Relaxed crystal structures

CdZr3N2 (P63/mmc), relaxed in r2SCAN:
{"group": "P6_3/mmc", "cell": {"a": 3.315, "c": 19.861}, "sites": [["Cd", "2b", 0, 0, 0.25], ["Zr", "2a", 0, 0, 0], ["Zr", "4f", "1/3", "2/3", 0.1245], ["N", "4f", "1/3", "2/3", 0.5681]]}

La2Zr3Ge4 (P21/c), relaxed in r2SCAN:
{"group": "P2_1/c", "cell": {"a": 7.602, "b": 7.606, "c": 7.445, "beta": 109.39}, "sites": [["La", "4e", 0.3132, 0.169, 0.4347], ["Zr", "2a", 0, 0, 0], ["Zr", "4e", 0.2434, 0.6697, 0.2492], ["Ge", "4e", 0.0045, 0.133, 0.6366], ["Ge", "4e", 0.4094, 0.5419, 0.6338]]}

La2Zr3Ge4 (Pnma), relaxed in r2SCAN:
{"group": "Pnma", "cell": {"a": 7.485, "b": 14.313, "c": 7.629}, "sites": [["La", "8d", 0.5012, 0.097, 0.1733], ["Zr", "4c", 0.1714, 0.25, -0.0061], ["Zr", "8d", 0.3421, 0.1254, 0.6691], ["Ge", "8d", 0.6737, 0.0453, 0.5433], ["Ge", "4c", 0.8094, 0.25, 0.1256], ["Ge", "4c", 0.5432, 0.25, 0.8648]]}
